Relaxed structures from a DFT study of an O vacancy near the interface of Al2O3 on GaN(0001)

They can include metastable forms and reference structures, such as a clean host or a free molecule. Learned potentials proposed many of the starting structures, and made any amorphous part.

A periodic cell (Al104Ga150H8N150O157), relaxed in HSE06:
569
Lattice="11.037 11.47 0 -11.92 11.47 0 -0.3313 -0.3754 23.6772" pbc="T T T"
N -4.047 16.971 0.037
N 0.363 21.56 0.032
N 2.54 4.007 0.067
N -0.509 4.778 0.141
N -3.599 5.496 0.056
N -4.507 8.562 0.145
N 0.799 10.059 0.079
N -3.171 13.931 0.12
N 8.318 13.926 0.137
N 2.1 15.469 0.065
N -0.953 16.254 0.135
N 0.349 1.688 0.2
N 4.757 6.273 0.179
N 6.97 8.559 0.152
N -7.562 9.366 0.18
N 3.909 9.373 0.185
N -5.371 11.646 0.237
N 6.107 11.648 0.244
N -0.095 13.147 0.202
N 4.314 17.741 0.164
N 1.689 7.059 0.271
N -1.431 7.824 0.317
N -2.317 10.889 0.298
N 9.168 10.889 0.278
N 1.252 18.532 0.252
N -1.865 19.301 0.282
Ga -8.922 10.63 0.737
Ga -6.746 12.959 0.672
Ga 4.723 12.956 0.697
Ga -9.746 13.668 0.697
Ga 1.633 13.65 0.687
Ga -1.376 14.413 0.74
Ga -4.542 15.207 0.677
Ga 6.929 15.21 0.69
Ga -0.985 3.006 0.793
Ga 1.242 5.236 0.812
Ga -1.888 5.997 0.824
Ga -4.914 6.759 0.77
Ga 3.487 7.578 0.826
Ga -5.8 9.834 0.827
Ga 5.676 9.831 0.831
Ga 2.542 10.63 0.758
Ga -0.494 11.416 0.785
Ga -7.597 15.94 0.751
Ga 3.864 15.944 0.751
Ga 0.793 16.705 0.8
Ga -2.328 17.463 0.804
Ga -5.35 18.221 0.774
Ga 3.046 19.047 0.817
Ga -0.091 19.825 0.829
Ga -0.941 22.807 0.799
Ga 0.339 8.348 0.874
Ga -2.786 9.097 0.894
Ga 8.697 9.081 0.88
Ga -3.604 12.208 0.857
Ga 7.872 12.196 0.861
N 2.119 2.204 2.671
N -0.97 2.973 2.737
N 4.31 4.493 2.713
N -4.944 6.79 2.73
N 6.536 6.791 2.732
N -8.932 10.625 2.703
N 2.545 10.625 2.715
N -6.731 12.916 2.663
N 4.753 12.916 2.672
N 1.691 13.682 2.693
N -1.425 14.454 2.734
N -4.523 15.205 2.677
N 6.957 15.2 2.68
N 3.873 15.965 2.71
N 0.795 16.735 2.742
N -0.96 22.846 2.74
N 1.235 5.26 2.752
N -1.862 6.011 2.768
N 3.441 7.566 2.76
N 0.356 8.321 2.796
N -2.757 9.088 2.816
N 8.728 9.094 2.802
N -5.827 9.857 2.763
N 5.652 9.857 2.764
N -0.526 11.359 2.761
N -3.63 12.165 2.785
N 7.854 12.162 2.784
N -2.304 17.492 2.753
N 3 19.036 2.753
N -0.083 19.803 2.764
Ga -8.481 12.408 3.339
Ga 2.99 12.415 3.346
Ga -0.087 13.169 3.325
Ga -6.274 14.689 3.331
Ga 5.199 14.691 3.339
Ga 0.363 1.697 3.362
Ga 2.556 3.975 3.365
Ga -0.529 4.75 3.398
Ga -3.638 5.502 3.367
Ga 4.769 6.275 3.357
Ga 1.68 7.04 3.404
Ga -1.423 7.803 3.402
Ga -4.522 8.57 3.409
Ga 6.962 8.57 3.403
Ga -7.605 9.359 3.371
Ga 3.871 9.361 3.376
Ga 0.792 10.116 3.407
Ga -2.293 10.886 3.401
Ga 9.187 10.883 3.399
Ga -5.406 11.659 3.366
Ga 6.072 11.657 3.372
Ga -3.184 13.961 3.369
Ga 8.289 13.956 3.377
Ga 2.112 15.445 3.363
Ga -0.976 16.215 3.38
Ga -4.073 16.97 3.36
Ga 4.325 17.746 3.357
Ga 1.235 18.513 3.39
Ga -1.857 19.274 3.387
Ga 0.361 21.582 3.398
N 0.349 1.692 5.319
N 2.541 3.981 5.324
N -0.535 4.748 5.349
N -3.634 5.515 5.319
N 4.76 6.29 5.312
N 1.667 7.037 5.349
N -1.42 7.804 5.35
N 6.968 8.588 5.345
N -7.613 9.355 5.323
N 3.869 9.355 5.324
N 9.186 10.881 5.345
N -5.407 11.65 5.317
N 6.078 11.653 5.319
N -8.496 12.404 5.301
N 2.986 12.405 5.307
N -0.095 13.162 5.309
N -3.187 13.939 5.332
N 8.297 13.942 5.33
N -6.279 14.694 5.294
N 5.201 14.696 5.297
N 2.1 15.457 5.325
N -0.978 16.223 5.34
N -4.073 16.988 5.314
N 4.317 17.759 5.312
N 1.223 18.514 5.339
N -1.858 19.279 5.338
N 0.344 21.575 5.341
N -4.518 8.584 5.352
N 0.786 10.101 5.352
N -2.302 10.878 5.353
Ga 4.317 4.5 5.926
Ga 6.531 6.796 5.949
Ga -6.734 12.918 5.945
Ga 4.744 12.919 5.949
Ga 3.872 15.97 5.929
Ga -0.087 -0.086 5.988
Ga 2.105 2.199 5.973
Ga -0.971 2.962 5.979
Ga 1.225 5.258 5.991
Ga -1.871 6.021 5.971
Ga -4.953 6.794 5.957
Ga 3.433 7.566 5.953
Ga 0.343 8.318 5.986
Ga -2.739 9.09 5.976
Ga 8.746 9.092 5.973
Ga -5.847 9.87 5.96
Ga 5.635 9.87 5.956
Ga -8.934 10.627 5.971
Ga 2.544 10.629 5.969
Ga -0.532 11.388 5.979
Ga -3.637 12.151 5.961
Ga 7.849 12.152 5.961
Ga 1.656 13.669 5.962
Ga -1.411 14.43 5.964
Ga -4.516 15.208 5.952
Ga 6.961 15.207 5.959
Ga 0.781 16.731 5.982
Ga -2.309 17.494 5.961
Ga 2.99 19.035 5.95
Ga -0.098 19.791 5.982
N 2.092 2.198 7.935
N -0.968 2.953 7.938
N -4.075 3.739 7.91
N 4.31 4.514 7.871
N -1.88 6.016 7.92
N -4.948 6.81 7.904
N 6.535 6.819 7.894
N -8.056 7.57 7.902
N 3.422 7.574 7.902
N 0.34 8.305 7.939
N -2.726 9.084 7.925
N 8.759 9.093 7.923
N -5.855 9.883 7.91
N 5.629 9.884 7.901
N -8.951 10.625 7.92
N 2.529 10.628 7.916
N -11.999 11.374 7.942
N -0.525 11.37 7.938
N -3.642 12.137 7.918
N 7.851 12.143 7.912
N -6.751 12.922 7.893
N 4.731 12.923 7.895
N 1.648 13.668 7.929
N -1.41 14.421 7.933
N -4.517 15.213 7.905
N 3.868 15.979 7.873
N -2.321 17.494 7.914
N -0.101 19.784 7.936
N 1.211 5.258 7.962
N 0.768 16.732 7.955
Ga -2.748 2.455 8.542
Ga 2.568 3.979 8.535
Ga -6.719 6.293 8.497
Ga 4.765 6.304 8.488
Ga -4.513 8.616 8.518
Ga 6.972 8.621 8.515
Ga -7.621 9.36 8.539
Ga 3.861 9.368 8.53
Ga 6.069 11.675 8.546
Ga -3.192 13.922 8.528
Ga -6.295 14.703 8.505
Ga 5.183 14.703 8.514
Ga 2.121 15.448 8.529
Ga 0.338 1.669 8.616
Ga -0.582 4.747 8.578
Ga -3.643 5.526 8.564
Ga 1.672 7.054 8.573
Ga -1.421 7.785 8.58
Ga -10.695 10.084 8.607
Ga 0.785 10.08 8.594
Ga -2.294 10.874 8.563
Ga 9.19 10.882 8.573
Ga -5.423 11.673 8.563
Ga -8.5 12.396 8.574
Ga 2.976 12.4 8.569
Ga -0.103 13.134 8.61
Ga -1.024 16.218 8.566
Ga -4.086 17.003 8.554
Ga 1.228 18.527 8.566
Ga -1.861 19.26 8.579
N -6.711 6.306 10.426
N 4.775 6.329 10.413
N 6.98 8.68 10.448
N -6.307 14.723 10.437
N 5.172 14.722 10.448
N -2.747 2.463 10.48
N 2.597 3.977 10.495
N -3.675 5.53 10.529
N -1.421 7.749 10.533
N -4.511 8.666 10.453
N -7.637 9.368 10.48
N 3.849 9.386 10.468
N -2.277 10.874 10.508
N 9.212 10.894 10.52
N -5.464 11.725 10.519
N 6.048 11.728 10.488
N -8.529 12.388 10.53
N 2.951 12.395 10.525
N -3.197 13.925 10.467
N 2.143 15.449 10.488
N -1.059 16.217 10.542
N -4.122 17.012 10.52
N 1.244 18.504 10.55
N -1.861 19.23 10.535
N 0.327 1.639 10.607
N -0.613 4.745 10.554
N 1.694 7.024 10.56
N -10.687 10.022 10.573
N 0.799 10.01 10.552
N -0.114 13.095 10.612
Ga 1.215 5.21 10.996
Ga -4.541 15.194 11.033
Ga 0.768 16.693 10.982
Ga -1.013 2.933 11.146
Ga -4.101 3.716 11.062
Ga 4.368 4.567 11.067
Ga -4.98 6.868 11.067
Ga 6.501 6.888 11.077
Ga -8.002 7.581 11.083
Ga 3.484 7.603 11.072
Ga -2.721 9.101 11.083
Ga 8.767 9.121 11.085
Ga -5.867 9.923 11.076
Ga 5.62 9.942 11.061
Ga -1.46 14.397 11.117
Ga 3.912 16.017 11.086
Ga 2.108 2.207 11.156
Ga 0.328 8.233 11.24
Ga -8.95 10.606 11.202
Ga 2.526 10.613 11.193
Ga -3.652 12.136 11.153
Ga 7.835 12.149 11.17
Ga -6.807 13.004 11.186
Ga 4.7 12.977 11.158
Ga 1.666 13.68 11.163
Ga -0.113 19.711 11.246
Ga -1.953 6.023 11.277
Ga -0.524 11.247 11.265
Ga -11.995 11.277 11.29
Ga -2.399 17.499 11.263
H -3.608 12.062 12.685
H 7.877 12.109 12.712
O 1.087 4.977 12.826
O -4.924 7.363 12.838
O 6.563 7.445 12.837
O 0.648 16.531 12.817
O -7.618 7.491 12.889
O 3.891 7.575 12.874
O -2.439 8.922 12.909
O -6.185 9.982 12.892
O 5.3 10.091 12.868
O -4.629 14.848 12.857
O 6.852 14.816 12.883
O -7.133 16.293 12.912
O -2.847 20.466 12.919
O 1.84 2.389 12.992
O -0.27 10.602 13.037
O 4.364 13.308 12.965
O -7.235 13.495 12.968
O 1.411 13.961 12.992
O 4.254 16.179 12.964
O -1.077 2.99 13.092
O -2.456 6.123 13.148
O 0.202 7.795 13.133
O -8.931 10.821 13.083
O 2.512 10.841 13.075
O -1.542 14.505 13.053
O -2.912 17.641 13.125
O -0.694 22.205 13.095
O -0.218 19.343 13.158
Al -3.37 7.648 13.664
Al 0.068 15.073 13.721
Al -3.791 19.185 13.655
Al 0.561 3.513 13.764
Al -6.205 8.371 13.81
Al 5.278 8.491 13.799
Al 5.142 14.715 13.773
Al -6.311 14.823 13.752
Al -2.76 2.914 13.898
Al 4.073 6.136 13.879
Al 0.85 6.342 13.906
Al 4.122 11.039 13.94
Al -3.215 14.404 13.868
Al 3.568 17.534 13.921
Al 0.389 17.867 13.932
Al -0.943 9.143 14.049
Al -7.351 10.872 13.98
Al -1.353 20.701 14.067
Al 1.074 11.045 14.262
Al -10.348 11.148 14.299
Al -8.949 13.824 14.389
Al 2.375 13.832 14.491
O 2.46 6.179 14.695
O -3.3 12.801 14.656
O 6.968 8.672 14.848
O 8.22 12.817 14.776
O -0.748 16.75 14.817
O 1.973 17.66 14.775
O -0.262 5.273 14.863
Al -2.113 5.751 14.927
O -4.535 8.611 14.852
Al -2.595 17.244 14.898
O -7.242 9.402 15.001
O 4.259 9.525 14.96
O -6.367 11.941 14.988
O -0.082 12.255 14.981
O -7.756 15.059 14.996
O -6.404 6.846 15.056
O 5.056 6.932 15.079
O -1.874 7.632 15.117
O 5.098 11.984 15.071
O 3.677 14.935 15.075
O -2.285 19.132 15.096
O 0.452 0.789 15.208
O -2.518 4.051 15.177
O 0.654 9.533 15.207
O -2.062 10.234 15.164
O 9.458 10.295 15.229
Al -1.82 11.959 15.246
O -8.817 12.182 15.177
O 2.632 12.197 15.186
O -5.241 14.46 15.213
O 6.226 14.458 15.238
O -2.951 15.522 15.161
O 0.271 21.105 15.227
O 1.458 3.112 15.285
O 0.887 14.623 15.278
Al 9.736 12.023 15.383
Al -4.884 12.653 15.562
Al 6.594 12.663 15.622
O -4.416 17.437 15.649
O -3.945 5.966 15.726
Al -3.532 9.646 15.913
Al 7.98 9.671 15.937
Al -5.006 7.329 16.131
Al 6.506 7.369 16.113
Al -4.021 4.239 16.294
Al -4.451 15.708 16.287
Al 2.539 6.518 16.421
Al 0.1 13.443 16.433
O -4.192 11.12 16.526
Al -7.387 12.309 16.497
Al 4.044 12.354 16.538
Al 1.962 17.946 16.526
Al 0.698 2.059 16.617
Al -0.08 5.209 16.648
Al 4.105 9.225 16.64
O 7.256 11.105 16.578
Al -0.637 16.536 16.616
Al -7.425 9.147 16.692
O -1.651 12.947 16.685
Al -7.577 15.416 16.72
O -1.11 1.595 16.799
O 0.802 6.744 16.76
O 2.699 8.212 16.772
Al 0.93 8.768 16.793
Al 3.88 15.37 16.793
O -8.917 8.207 16.858
O -2.218 17.318 16.94
O 0.298 17.929 16.941
Al 0.532 20.598 16.886
O -1.695 5.864 16.985
Al -2.301 19.101 17.017
Al -1.936 7.636 17.059
O -3.559 8.321 17.103
O 7.978 8.303 17.072
O -5.739 12.912 17.192
O 5.724 12.937 17.241
O -8.084 13.823 17.295
O 3.206 5.209 17.382
O -6.177 8.028 17.361
O 5.361 8.129 17.355
O -6 15.988 17.363
O 5.47 15.958 17.398
O 2.789 16.673 17.433
O -1.147 20.386 17.434
O 0.201 3.701 17.481
O -0.764 8.905 17.45
O -7.473 10.755 17.465
O 3.952 10.793 17.509
O 3.385 13.804 17.478
O -0.474 15.001 17.455
O 0.988 12.648 17.666
O -2.959 3.849 17.771
O -3.392 15.284 17.761
Al -1.969 2.453 18.031
Al -2.29 13.934 17.968
Al 6.693 11.831 18.092
Al -4.709 11.863 18.06
O -10.41 12.906 18.145
O 1.5 9.682 18.372
O -9.916 9.876 18.463
Al -2.395 5.363 18.714
Al 1.119 11.373 18.733
O -3.328 12.644 18.728
Al -2.858 16.833 18.677
O 8.062 12.638 18.756
O -1.801 7.198 19.035
Al -8.581 13.797 18.992
O -2.219 18.713 18.991
Al -6.392 7.683 19.088
Al 5.074 7.703 19.05
Al -1.119 9.335 19.144
Al -1.645 20.779 19.121
O -5.503 10.803 19.23
Al -10.373 11.466 19.202
Al 3.009 13.817 19.228
Al -6.018 16.121 19.188
Al 5.492 16.122 19.212
Al 0.351 3.478 19.346
O 5.882 10.811 19.281
O 1.721 15.099 19.333
O -1.063 22.503 19.302
O 2.182 3.682 19.392
Al 2.941 5.328 19.37
O -6.808 6.003 19.433
O 4.649 6.03 19.378
O 1.647 6.625 19.432
O -7.716 8.829 19.416
O 3.728 8.815 19.443
O 8.685 10.134 19.377
O -2.685 10.159 19.373
Al 4.056 10.638 19.378
Al -7.335 10.667 19.361
O -1.253 13.644 19.435
Al -0.115 14.984 19.359
O -1.192 16.455 19.372
Al 2.49 16.793 19.369
O -0.911 2.23 19.453
O -0.756 4.954 19.454
O -0.441 11.029 19.525
O 1.253 18.119 19.471
Al 1.927 8.415 19.643
O 2.695 11.977 19.606
O -8.497 12.075 19.598
Al 1.513 19.933 19.639
O -3.915 5.199 19.729
Al -1.967 11.995 19.711
Al 9.442 11.987 19.685
O -7.086 14.756 19.676
O -4.376 16.685 19.693
Al -4.282 9.699 19.844
O 4.487 14.729 19.769
Al -0.632 18.145 19.794
Al -0.225 6.648 19.855
O -4.951 8.123 19.928
O 6.484 8.12 19.948
Al 7.111 9.705 19.881
O 0.111 8.464 20.13
O -0.313 19.979 20.068
O -10.322 11.198 21.128
O 0.55 3.621 21.303
O 3.056 5.166 21.302
O -7.471 10.629 21.319
O 3.938 10.655 21.313
O -5.161 13.594 21.345
O 0.106 15.172 21.265
O 2.64 16.574 21.284
O -2.6 12.11 21.397
O 8.917 12.111 21.418
O 6.333 13.538 21.392
O 2.934 13.723 21.43
O -9.424 8.667 21.458
O 2.038 8.696 21.454
H 1.147 11.116 21.53
O -8.491 13.762 21.544
O -6.108 16.269 21.528
O -1.149 17.782 21.529
O -2.496 3.852 21.603
O -5.637 4.792 21.574
O -0.703 6.304 21.586
O -4.182 9.759 21.616
O 7.248 9.77 21.646
Al -6.657 14.428 21.567
Al 4.887 14.442 21.634
O -2.938 15.336 21.574
Al -3.848 5.137 21.682
O -3.456 6.923 21.737
O -6.635 7.649 21.722
O 4.826 7.656 21.747
Al -8.735 11.932 21.671
Al -4.305 16.603 21.651
O -3.898 18.399 21.721
O -1.88 20.732 21.731
Al 2.254 3.651 21.845
O -1.439 9.247 21.784
Al 2.71 11.925 21.763
Al 0.051 21.071 21.762
Al -0.85 4.5 21.938
Al -4.831 8.09 21.883
Al 6.637 8.075 21.896
Al 0.44 9.484 21.861
Al -3.551 13.61 21.919
Al 7.944 13.603 21.937
Al 1.778 15.116 21.868
Al -1.303 15.991 21.948
Al 4.487 5.907 22.002
Al -7.801 9.013 22.004
Al 3.667 9.014 22.014
Al 4.051 17.371 21.982
Al 8.783 10.478 22.137
Al -2.285 18.993 22.135
Al -1.86 7.513 22.177
Al -2.684 10.505 22.164
H -0.009 1.297 22.859
H 1.344 6.7 22.931
H -5.661 11.241 22.896
H 5.822 11.253 22.903
H 0.915 18.183 22.911
N -8.814 11.985 23.646
N 4.822 14.337 23.65
N 2.665 11.992 23.672
N -6.647 14.344 23.652
